Relaxed structures from a DFT study of these cases:
- W on Ga's site near the interface of amorphous Al2O3 on amorphous InGa3Zn2O8
- W on Ga's site with added H near the interface of amorphous Al2O3 on amorphous InGa3Zn2O8

They can include metastable forms and reference structures, such as a clean host or a free molecule. Learned potentials proposed many of the starting structures, and made any amorphous part.

A periodic cell (Al52Ga29HIn10O158WZn20, charge +4), relaxed in r2SCAN:
271
Lattice="11 0 0 0 11 0 0 0 25.3497" pbc="T T T"
O 7.906 9.402 0.235
Ga 8.337 3.929 0.298
O 0.333 9.96 0.34
In 2.557 3.941 0.447
Zn 7.641 0.359 0.637
O 5.59 7.218 0.643
Zn 3.657 0.687 0.713
Ga 5.565 5.271 0.947
Ga 9.633 9.126 0.932
Ga 3.486 7.381 1.036
O 8.97 5.499 1.094
O 5.884 3.224 1.215
O 3.713 5.497 1.209
In 0.011 6.233 1.23
O 1.566 7.773 1.228
O 9.034 2.811 1.604
O 3.042 2.318 1.664
Zn 10.968 2.927 1.748
O 3.326 10.156 1.801
O 0.463 1.05 1.854
Zn 1.486 9.714 1.968
O 6.301 0.318 2.061
O 9.057 10.586 2.133
O 0.809 4.542 2.325
O 9.882 7.797 2.304
Ga 6.033 2.031 2.578
Zn 8.316 6.385 2.735
O 6.013 5.525 2.794
O 3.995 7.874 2.823
O 7.266 7.996 3.089
Ga 10.348 0.391 3.186
Zn 8.674 3.542 3.305
Ga 2.758 1.931 3.409
Ga 5.651 7.268 3.397
In 7.322 10.023 3.363
Ga 3.878 9.914 3.522
Zn 4.729 4.453 3.727
O 0.402 9.829 3.67
O 4.616 2.427 3.806
O 7.252 2.314 3.946
O 1.021 6.786 3.934
Ga 10.719 8.076 3.925
Ga 1.316 4.88 4.063
O 2.775 0.317 4.216
O 8.7 5.165 4.228
O 9.967 1.826 4.322
Zn 2.849 7.217 4.362
O 5.484 9.98 4.43
O 1.774 2.997 4.492
O 3.184 5.258 4.647
O 8.589 10.622 4.949
O 5.274 7.311 5.248
O 3.13 8.94 5.166
Ga 8.269 1.448 5.269
Zn 1.625 10.176 5.262
Ga 5.42 2.338 5.512
O 5.81 4.154 5.498
O 9.9 7.881 5.516
Zn 10.63 2.981 5.797
O 0.54 4.71 5.796
Ga 4.892 9.023 5.971
In 7.707 4.93 6.064
Zn 4.686 5.745 6.168
O 6.628 1.186 6.262
In 2.422 3.707 6.445
O 8.711 2.867 6.496
Zn 10.673 6.304 6.494
In 8.955 9.338 6.575
O 3.977 2.248 6.698
O 0.577 10.054 6.847
O 6.899 8.978 7.082
O 0.916 2.42 7.315
O 9.037 5.794 7.319
O 4.71 10.312 7.343
O 6.151 5.791 7.495
O 1.134 7.1 7.517
Ga 6.527 10.795 7.532
O 3.563 5.016 7.629
Zn 1.349 0.555 7.68
O 8.463 0.138 7.921
Ga 0.587 8.678 8.138
O 4.072 8.01 8.343
Ga 4.295 1.576 8.376
In 7.924 2.268 8.442
Zn 2.715 6.577 8.465
O 9.731 8.882 8.539
In 6.154 7.563 8.57
Ga 5.225 4.589 8.723
O 2.953 0.372 8.861
O 6.025 1.067 8.882
Ga 0.259 2.666 9.063
Zn 8.823 5.192 9.088
Ga 3.96 9.692 9.113
O 6.988 3.98 9.192
O 0.059 0.794 9.301
O 9.6 3.315 9.402
O 4.304 3.074 9.472
Ga 9.484 10.755 9.512
O 1.276 9.188 9.744
O 1.567 3.707 9.837
O 7.657 6.968 9.86
O 5.882 9.571 9.928
O 5.073 5.933 10.034
Ga 9.236 7.859 10.124
O 10.172 6.304 10.159
O 8.299 1.034 10.391
O 2.29 6.529 10.435
Zn 1.647 0.07 10.455
Zn 6.457 0.427 10.739
H 5.803 9.06 10.749
Ga 3.077 3.128 10.841
Zn 6.847 5.439 10.938
In 0.609 5.176 11.014
O 9.456 9.508 10.966
O 3.416 9.6 10.991
Ga 2.073 8.282 11.217
O 2.722 1.486 11.512
In 9.079 2.55 11.541
Ga 3.893 6.096 11.486
O 8.089 4.352 11.927
O 0.317 0.311 12.019
O 10.865 3.35 11.98
O 3.552 4.379 12.106
O 7.581 8.279 12.337
O 5.643 0.725 12.44
O 5.713 6.132 12.514
O 0.673 8.345 12.534
Ga 10.476 9.78 12.489
Zn 4.17 10.433 12.648
O 2.953 7.268 12.743
Ga 1.674 1.121 12.977
O 0.714 5.433 13.094
O 4.988 8.656 13.293
O 8.279 1.57 13.446
W 6.505 7.627 13.506
Ga 6.417 1.808 13.696
Al 0.112 3.87 13.673
Al 7.938 4.494 13.659
Zn 4.705 4.641 13.738
Al 1.017 7.009 13.734
O 2.58 10.737 13.776
O 6.386 3.646 13.944
O 1.135 2.44 14.066
O 9.874 10.17 14.238
O 7.848 6.168 14.272
O 9.468 3.951 14.423
Al 3.675 7.677 14.376
Ga 9.253 0.851 14.837
O 10.571 7.375 14.759
O 4.945 6.498 14.887
O 2.223 6.668 15.037
O 6.966 8.453 15.04
O 3.543 3.955 15.281
O 5.523 1.59 15.378
Al 9.07 6.703 15.499
O 3.534 9.016 15.514
Al 10.356 8.998 15.511
Al 2.422 10.409 15.538
O 0.687 4.177 15.703
Al 2.246 5.082 15.782
Al 1.167 2.348 15.862
O 10.378 1.883 15.996
O 2.364 1.107 16.085
O 0.807 9.751 16.122
O 8.01 0.382 16.158
Al 4.734 3.044 16.245
Al 9.812 3.713 16.28
O 8.996 8.29 16.392
Al 6.235 0.405 16.464
O 9.069 5.354 16.639
Al 5.309 6.207 16.569
O 8.128 3.08 16.827
O 5.723 4.478 16.794
Al 7.262 8.583 16.807
O 5.791 9.775 16.79
O 6.909 6.697 17.162
Al 4.223 9.113 17.245
Al 7.455 4.678 17.268
O 4.261 7.337 17.424
O 2.522 5.249 17.523
O 2.954 10.28 17.54
Al 8.195 1.519 17.591
O 4.261 2.208 17.706
O 1.512 2.666 17.764
Al 1.155 9.689 17.926
Al 2.719 1.154 17.953
O 6.549 1.086 18.076
O 10.327 3.594 18.19
O 1.541 7.994 18.226
Al 2.796 6.823 18.283
Al 1.234 4.362 18.474
O 1.031 0.361 18.61
O 9.457 0.973 18.637
Al 10.991 1.928 18.634
O 0.243 5.816 18.639
O 7.228 8.711 18.587
O 10.467 9.246 18.552
O 7.693 4.895 19.009
Al 7.429 6.938 19
Al 9.596 5.136 19.085
Al 10.864 7.541 19.09
Al 5.19 1.706 19.219
O 9.15 6.916 19.22
O 4.711 9.275 19.452
Al 9.561 10.392 19.522
O 3.468 1.004 19.653
Al 6.463 9.839 19.769
O 3.468 6.742 19.882
O 6.038 6.466 20.025
O 6.132 2.918 20.194
O 1.98 4.296 20.152
O 0.569 2.012 20.306
O 8.069 10.359 20.373
Al 1.095 0.253 20.538
O 5.752 0.432 20.452
Al 6.238 4.714 20.552
Al 4.901 7.779 20.592
O 2.173 9.802 20.56
Al 3.868 10.511 20.624
O 9.962 4.732 20.753
O 0.345 7.493 20.795
O 10.537 10.507 20.934
Al 3.027 5.492 20.998
Al 1.438 3.059 21.348
O 6.378 8.771 21.293
O 4.502 4.608 21.4
Al 6.734 1.715 21.556
Al 1.83 8.232 21.61
Al 0.204 5.847 21.687
O 3.711 8.319 21.869
O 8.399 2.417 21.975
O 7.312 4.96 22.013
Al 7.74 9.691 21.995
O 1.948 6.306 22.109
Al 8.97 4.271 22.152
O 1.168 0.532 22.317
O 2.843 2.509 22.304
O 4.031 10.983 22.438
O 0.579 4.045 22.479
Al 4.292 3.428 22.702
Al 10.758 10.317 22.701
O 7.059 0.175 22.757
O 9.211 9.13 22.796
O 5.761 2.488 22.856
O 9.868 6.011 22.875
Al 2.645 0.883 23.092
O 0.957 8.953 23.091
O 5.121 6.476 23.245
Al 6.675 5.828 23.434
Al 4.301 7.961 23.485
Al 5.45 10.867 23.526
Al 8.839 1.816 23.596
Al 9.356 7.519 23.589
O 10.116 0.616 23.971
O 9.377 3.636 23.955
O 7.661 7.191 24.007
Al 0.143 4.014 24.141
O 5.531 9.175 24.053
O 4.177 3.576 24.456
O 2.219 0.579 24.738
O 3.008 8.074 24.664
Al 5.798 2.627 24.772
O 6.727 4.649 24.812
Al 1.189 8.468 24.826
O 5.171 0.917 24.897
O 7.612 1.984 24.872
O 1.018 5.235 25.016
O 10.4 7.765 25
Al 6.678 8.256 25.069
O 0.641 2.658 25.155
Al 0.541 0.811 25.326

A periodic cell (Al52Ga29HIn10O158WZn20, charge +4), relaxed in r2SCAN:
271
Lattice="11 0 0 0 11 0 0 0 25.3497" pbc="T T T"
O 7.911 9.404 0.244
Ga 8.348 3.91 0.312
O 0.342 9.968 0.34
In 2.565 3.943 0.444
Zn 7.635 0.362 0.624
Zn 3.665 0.699 0.708
O 5.637 7.212 0.706
Ga 9.643 9.133 0.931
Ga 5.575 5.26 0.962
Ga 3.472 7.373 1.048
O 8.982 5.487 1.102
O 5.882 3.218 1.228
O 3.722 5.498 1.211
In 0.011 6.236 1.218
O 1.56 7.777 1.244
O 9.028 2.805 1.64
O 3.056 2.327 1.667
Zn 10.966 2.94 1.75
O 3.332 10.151 1.771
O 0.466 1.062 1.86
Zn 1.49 9.734 1.97
O 6.317 0.343 2.058
O 9.07 10.594 2.127
O 0.802 4.559 2.328
O 9.888 7.801 2.302
Ga 6.022 2.041 2.6
Zn 8.335 6.376 2.741
O 6.02 5.501 2.816
O 3.995 7.873 2.809
O 7.292 7.987 3.107
Ga 10.345 0.407 3.19
Ga 5.661 7.267 3.34
In 7.34 10.022 3.33
Ga 2.763 1.958 3.411
Zn 8.673 3.51 3.352
Ga 3.888 9.92 3.489
O 0.404 9.847 3.669
O 4.616 2.456 3.837
Zn 4.735 4.467 3.776
Ga 10.722 8.098 3.919
O 7.207 2.317 4.016
O 1.023 6.806 3.969
Ga 1.296 4.901 4.064
O 2.791 0.331 4.179
O 8.707 5.156 4.248
O 9.926 1.831 4.332
Zn 2.866 7.225 4.365
O 5.504 10.014 4.372
O 1.741 3.004 4.483
O 3.168 5.254 4.665
O 8.58 10.625 4.942
O 3.163 8.956 5.127
O 5.274 7.326 5.194
Zn 1.667 10.188 5.232
Ga 8.237 1.43 5.325
Ga 5.46 2.329 5.536
O 9.867 7.895 5.493
O 5.806 4.174 5.588
Zn 10.634 2.969 5.779
O 0.51 4.717 5.797
Ga 4.957 9.07 5.915
In 7.7 4.966 6.07
Zn 4.701 5.817 6.174
O 6.635 1.189 6.381
In 2.424 3.736 6.415
Zn 10.633 6.319 6.446
O 8.71 2.885 6.526
In 8.834 9.301 6.542
O 3.961 2.278 6.676
O 0.64 10.083 6.819
O 6.801 8.94 7.01
O 0.922 2.424 7.29
O 4.635 10.358 7.256
O 8.988 5.886 7.353
O 6.154 5.904 7.547
O 1.085 7.102 7.48
Zn 1.415 0.576 7.637
O 3.563 5.06 7.601
Ga 6.433 10.7 7.759
O 8.401 0.06 7.96
Ga 0.613 8.715 8.067
Ga 4.281 1.629 8.355
In 7.841 2.212 8.414
Zn 2.65 6.585 8.423
O 3.956 8.035 8.405
O 9.736 8.848 8.453
In 6.039 7.664 8.649
Ga 5.205 4.642 8.671
O 2.951 0.421 8.87
O 5.988 1.188 8.924
Ga 0.246 2.598 9.031
Zn 8.892 5 8.991
Ga 3.996 9.751 9.097
O 7.003 4.04 9.185
O 0.058 0.74 9.261
O 4.273 3.152 9.435
O 9.57 3.199 9.386
Ga 9.463 10.748 9.515
O 5.892 9.692 9.578
O 1.517 3.683 9.807
O 1.107 9.122 9.785
O 5.1 5.948 10.029
Ga 9.423 7.853 10.004
O 10.048 6.18 10.123
O 7.583 7.336 10.163
Zn 1.639 0.023 10.441
O 8.258 0.974 10.412
O 2.202 6.479 10.385
Zn 6.421 0.243 10.729
Ga 3.042 3.126 10.791
Zn 6.83 5.253 10.896
H 7.305 7.876 10.93
O 9.431 9.456 10.945
In 0.562 5.13 10.999
O 3.315 9.65 10.95
Ga 2.032 8.259 11.188
Ga 3.846 6.095 11.39
O 2.679 1.508 11.49
In 9.064 2.474 11.553
O 8.124 4.323 11.929
O 0.242 0.325 11.974
O 10.838 3.32 11.982
O 3.524 4.394 12.051
O 5.616 0.661 12.426
O 5.859 6.231 12.396
Ga 10.433 9.786 12.482
O 3.022 7.292 12.585
O 0.631 8.333 12.563
Zn 4.109 10.419 12.606
O 7.686 8.408 12.817
Ga 1.596 1.156 12.927
O 0.561 5.458 13.064
O 4.993 8.669 13.317
O 8.239 1.585 13.446
W 6.398 7.546 13.575
Ga 6.363 1.782 13.656
Al 0.043 3.869 13.682
Zn 4.531 4.495 13.73
Al 7.883 4.453 13.661
O 2.492 10.758 13.71
O 6.289 3.631 13.792
Al 0.785 7.005 13.778
O 1.093 2.457 14.054
O 9.849 10.228 14.224
O 7.773 6.1 14.346
Al 3.553 7.607 14.266
O 9.409 3.927 14.446
O 4.683 6.264 14.688
Ga 9.239 0.915 14.845
O 10.434 7.399 14.832
O 2.099 6.663 14.933
O 3.412 3.847 15.3
O 5.519 1.637 15.368
O 6.315 7.865 15.438
O 3.429 8.998 15.351
Al 10.23 9.056 15.518
Al 2.321 10.414 15.457
Al 8.954 6.701 15.565
O 0.649 4.207 15.685
Al 2.217 5.104 15.767
Al 1.185 2.386 15.851
O 10.38 1.909 16.007
O 2.325 1.085 16.062
O 0.74 9.732 16.099
O 8.008 0.442 16.162
Al 4.72 3.089 16.248
O 8.744 8.394 16.234
Al 9.794 3.73 16.312
Al 5.453 6.351 16.32
Al 6.239 0.49 16.485
O 5.733 4.545 16.645
O 9.074 5.37 16.7
O 5.771 9.857 16.752
O 8.113 3.113 16.873
Al 7.114 8.554 16.901
Al 4.191 9.112 16.97
Al 7.413 4.71 17.338
O 6.943 6.595 17.345
O 4.297 7.369 17.278
O 2.507 5.29 17.495
O 2.956 10.236 17.461
Al 8.216 1.545 17.621
O 4.282 2.204 17.694
O 1.534 2.671 17.744
Al 2.736 1.128 17.919
Al 1.158 9.661 17.891
O 6.571 1.115 18.107
O 10.341 3.582 18.201
Al 2.884 6.854 18.239
O 1.566 7.977 18.22
Al 1.252 4.375 18.467
O 10.454 9.213 18.505
O 1.06 0.333 18.59
O 9.486 0.955 18.635
Al 0.02 1.917 18.618
O 7.178 8.707 18.643
O 0.235 5.804 18.652
O 7.7 4.84 19.096
Al 9.596 5.119 19.103
Al 7.436 6.935 19.088
Al 10.887 7.521 19.099
Al 5.2 1.706 19.234
O 9.159 6.911 19.248
Al 9.575 10.369 19.514
O 3.491 0.971 19.621
O 4.736 9.284 19.573
O 3.527 6.735 19.843
Al 6.46 9.845 19.845
O 2.011 4.285 20.132
O 6.074 6.473 20.128
O 6.113 2.926 20.217
O 0.609 1.995 20.287
O 8.094 10.345 20.391
Al 1.116 0.236 20.529
O 5.786 0.46 20.487
Al 6.267 4.71 20.582
Al 4.923 7.787 20.637
O 2.191 9.787 20.581
Al 3.873 10.504 20.637
O 9.983 4.724 20.77
O 0.353 7.498 20.804
O 10.566 10.477 20.917
Al 3.053 5.496 20.964
Al 1.465 3.053 21.334
O 4.516 4.627 21.424
O 6.415 8.774 21.372
Al 6.739 1.727 21.569
Al 1.845 8.22 21.623
Al 0.22 5.839 21.686
O 3.715 8.264 21.907
O 8.411 2.412 21.974
Al 7.779 9.7 22.028
O 7.333 4.947 22.051
O 1.963 6.29 22.079
Al 8.986 4.258 22.164
O 1.182 0.527 22.31
O 2.871 2.495 22.286
O 4.046 10.966 22.448
O 0.608 4.028 22.477
Al 4.302 3.434 22.709
Al 10.784 10.312 22.697
O 7.09 0.181 22.793
O 9.248 9.131 22.813
O 5.776 2.499 22.872
O 9.902 6.004 22.892
Al 2.659 0.879 23.089
O 0.979 8.949 23.101
O 5.137 6.455 23.342
Al 6.699 5.818 23.465
Al 4.311 7.942 23.52
Al 5.467 10.85 23.538
Al 8.843 1.805 23.595
Al 9.378 7.513 23.594
O 10.132 0.618 23.966
O 9.391 3.629 23.959
O 7.686 7.186 24.023
Al 0.156 4.018 24.135
O 5.532 9.165 24.09
O 4.18 3.565 24.463
O 2.224 0.596 24.735
O 3.011 8.066 24.686
Al 5.807 2.628 24.78
O 6.743 4.636 24.837
Al 1.197 8.473 24.838
O 5.189 0.913 24.9
O 7.629 1.995 24.883
O 1.032 5.239 25.012
O 10.413 7.769 25.007
Al 6.692 8.241 25.086
O 0.643 2.668 25.167
Al 0.547 0.821 25.325

A periodic cell (Al52Ga29HIn10O158WZn20, charge +4), relaxed in r2SCAN:
271
Lattice="11 0 0 0 11 0 0 0 25.3497" pbc="T T T"
O 7.92 9.404 0.242
Ga 8.353 3.911 0.306
O 0.346 9.964 0.341
In 2.566 3.937 0.449
Zn 7.662 0.369 0.638
Zn 3.674 0.686 0.713
O 5.628 7.202 0.681
Ga 9.648 9.128 0.933
Ga 5.573 5.253 0.964
O 8.988 5.486 1.093
Ga 3.478 7.367 1.051
O 5.883 3.212 1.226
O 3.72 5.492 1.212
In 0.016 6.233 1.217
O 1.565 7.773 1.244
O 9.036 2.797 1.623
O 3.056 2.315 1.664
Zn 10.969 2.933 1.75
O 3.336 10.144 1.78
O 0.47 1.056 1.864
O 6.319 0.331 2.049
Zn 1.492 9.728 1.976
O 9.074 10.591 2.127
O 0.812 4.552 2.316
O 9.89 7.797 2.302
Ga 6.018 2.029 2.596
Zn 8.335 6.365 2.738
O 6.014 5.495 2.814
O 3.998 7.862 2.813
O 7.286 7.978 3.091
Ga 10.348 0.399 3.198
Zn 8.674 3.488 3.341
In 7.339 10.012 3.329
Ga 2.755 1.938 3.407
Ga 5.661 7.256 3.359
Ga 3.885 9.906 3.501
O 0.408 9.841 3.674
O 4.608 2.435 3.83
Zn 4.734 4.452 3.777
Ga 10.721 8.093 3.921
O 7.212 2.302 3.997
O 1.022 6.799 3.961
Ga 1.298 4.893 4.055
O 2.784 0.315 4.19
O 8.694 5.137 4.231
O 9.921 1.827 4.327
Zn 2.866 7.213 4.368
O 5.506 9.991 4.375
O 1.738 2.995 4.472
O 3.165 5.244 4.668
O 8.586 10.61 4.936
O 3.168 8.939 5.137
O 5.272 7.3 5.205
Ga 8.221 1.411 5.319
Zn 1.666 10.162 5.252
Ga 5.43 2.302 5.535
O 9.872 7.902 5.497
O 5.783 4.145 5.574
Zn 10.611 2.98 5.769
O 0.511 4.713 5.785
Ga 4.971 9.05 5.927
In 7.671 4.94 6.051
Zn 4.686 5.794 6.197
O 6.605 1.151 6.342
In 2.415 3.734 6.406
Zn 10.639 6.319 6.442
O 8.696 2.856 6.519
In 8.822 9.293 6.55
O 3.931 2.256 6.675
O 0.648 10.076 6.847
O 6.783 8.937 7.005
O 0.909 2.428 7.282
O 8.994 5.835 7.283
O 4.607 10.339 7.27
O 1.078 7.126 7.481
Zn 1.417 0.585 7.631
O 3.532 5.039 7.628
O 6.111 5.867 7.558
Ga 6.419 10.701 7.75
O 8.379 0.071 7.947
Ga 0.577 8.713 8.112
Ga 4.264 1.617 8.353
In 7.844 2.238 8.42
Zn 2.643 6.596 8.406
O 3.982 8.004 8.479
O 9.713 8.87 8.486
Ga 5.197 4.625 8.716
In 6.08 7.643 8.692
O 2.939 0.415 8.91
O 5.981 1.203 8.896
Ga 0.199 2.628 8.995
Zn 8.812 5.14 9.005
Ga 4.007 9.738 9.113
O 0.009 0.765 9.238
O 6.976 4.011 9.202
O 9.557 3.279 9.4
O 4.239 3.122 9.458
Ga 9.431 10.729 9.497
O 5.909 9.716 9.577
O 1.485 3.644 9.85
O 1.176 9.174 9.794
O 7.613 7.024 9.928
Ga 9.236 7.828 10.028
O 5.061 5.889 10.108
O 10.118 6.246 10.08
Zn 1.536 0.054 10.397
O 8.256 0.992 10.398
O 2.122 6.489 10.384
Zn 6.427 0.264 10.698
Ga 3.009 3.087 10.8
Zn 6.948 5.36 10.849
O 9.383 9.448 10.943
In 0.49 5.111 11
O 3.419 9.611 11.011
Ga 2.042 8.283 11.205
Ga 3.708 6.015 11.312
O 2.641 1.461 11.541
In 9.06 2.498 11.525
O 0.135 0.326 11.941
O 10.851 3.285 12.029
O 8.166 4.343 11.962
O 3.463 4.354 12.083
H 4.821 8.679 12.269
O 5.597 0.801 12.368
O 6.115 6.25 12.437
Zn 3.888 10.927 12.429
O 3.117 7.292 12.541
Ga 10.373 9.753 12.478
O 0.656 8.355 12.599
Ga 1.413 1.188 12.923
O 7.98 8.367 12.987
O 0.525 5.479 13.072
O 5.126 8.685 13.198
O 8.241 1.603 13.455
W 6.641 7.494 13.605
Ga 6.379 1.827 13.657
Al 0.036 3.895 13.712
Al 7.906 4.449 13.682
Zn 4.532 4.505 13.717
O 2.38 10.812 13.687
O 6.3 3.672 13.825
Al 0.774 7.015 13.802
O 1.1 2.498 14.084
Al 3.6 7.593 14.231
O 9.869 10.25 14.238
O 9.417 3.935 14.493
O 7.827 6.084 14.464
O 4.743 6.272 14.656
Ga 9.241 0.93 14.852
O 2.14 6.66 14.897
O 10.465 7.401 14.905
O 3.428 3.865 15.302
O 3.465 9.029 15.262
O 5.528 1.654 15.36
O 6.307 7.943 15.398
Al 2.319 10.43 15.426
Al 10.241 9.082 15.533
O 0.661 4.227 15.713
Al 9.01 6.711 15.685
Al 2.231 5.115 15.772
Al 1.205 2.397 15.873
O 10.397 1.909 16.021
O 2.349 1.093 16.062
O 0.76 9.741 16.098
O 8.015 0.447 16.169
Al 4.726 3.099 16.25
Al 9.814 3.721 16.345
Al 5.46 6.35 16.306
O 8.755 8.421 16.259
Al 6.244 0.515 16.487
O 5.737 4.554 16.659
O 5.773 9.881 16.748
O 9.113 5.358 16.78
O 8.123 3.11 16.884
Al 7.114 8.589 16.898
Al 4.199 9.119 16.896
O 4.301 7.383 17.238
Al 7.416 4.701 17.345
O 6.969 6.617 17.289
O 2.972 10.222 17.431
O 2.529 5.303 17.497
Al 8.23 1.542 17.634
O 4.301 2.202 17.69
O 1.555 2.675 17.748
Al 2.757 1.123 17.917
Al 1.181 9.665 17.888
O 6.584 1.122 18.111
O 10.359 3.572 18.214
Al 2.907 6.869 18.239
O 1.58 7.978 18.211
Al 1.271 4.381 18.47
O 10.474 9.22 18.499
O 1.086 0.335 18.586
O 9.505 0.95 18.64
Al 0.041 1.912 18.625
O 0.25 5.808 18.645
O 7.167 8.707 18.638
O 7.697 4.864 19.091
Al 9.605 5.131 19.082
Al 7.442 6.938 19.073
Al 10.903 7.526 19.096
Al 5.216 1.706 19.24
O 9.169 6.926 19.22
Al 9.589 10.364 19.518
O 3.513 0.962 19.613
O 4.747 9.284 19.597
O 3.543 6.74 19.841
Al 6.466 9.843 19.857
O 2.022 4.286 20.132
O 6.079 6.479 20.114
O 6.126 2.934 20.213
O 0.627 1.99 20.29
O 8.108 10.328 20.388
Al 1.127 0.234 20.536
O 5.81 0.467 20.489
Al 6.27 4.718 20.585
O 2.196 9.784 20.575
Al 3.877 10.497 20.642
Al 4.936 7.789 20.656
O 9.981 4.739 20.755
O 0.359 7.503 20.8
O 10.577 10.477 20.921
Al 3.061 5.5 20.962
Al 1.474 3.056 21.337
O 4.521 4.625 21.418
O 6.429 8.77 21.383
Al 6.75 1.734 21.571
Al 1.851 8.22 21.628
Al 0.222 5.842 21.68
O 3.716 8.269 21.914
O 8.422 2.415 21.97
O 7.34 4.951 22.048
Al 7.792 9.7 22.034
O 1.966 6.289 22.073
Al 8.997 4.264 22.159
O 1.196 0.523 22.313
O 2.877 2.498 22.29
O 4.056 10.97 22.444
O 0.6 4.027 22.469
Al 4.309 3.439 22.71
Al 10.794 10.312 22.704
O 7.102 0.183 22.793
O 9.261 9.13 22.816
O 5.783 2.505 22.869
O 9.903 6.007 22.884
Al 2.671 0.88 23.096
O 0.987 8.947 23.103
O 5.148 6.462 23.303
Al 6.705 5.82 23.465
Al 4.319 7.942 23.525
Al 5.478 10.851 23.537
Al 8.85 1.806 23.593
Al 9.383 7.511 23.598
O 10.139 0.618 23.964
O 9.396 3.63 23.955
O 7.692 7.187 24.025
Al 0.161 4.012 24.134
O 5.539 9.167 24.091
O 4.184 3.571 24.462
O 2.231 0.587 24.738
O 3.017 8.059 24.687
Al 5.811 2.628 24.78
O 6.744 4.635 24.834
Al 1.204 8.469 24.841
O 5.184 0.918 24.891
O 7.632 1.992 24.878
O 1.036 5.236 25.006
O 10.421 7.764 25.006
Al 6.698 8.243 25.09
O 0.651 2.662 25.163
Al 0.555 0.817 25.33
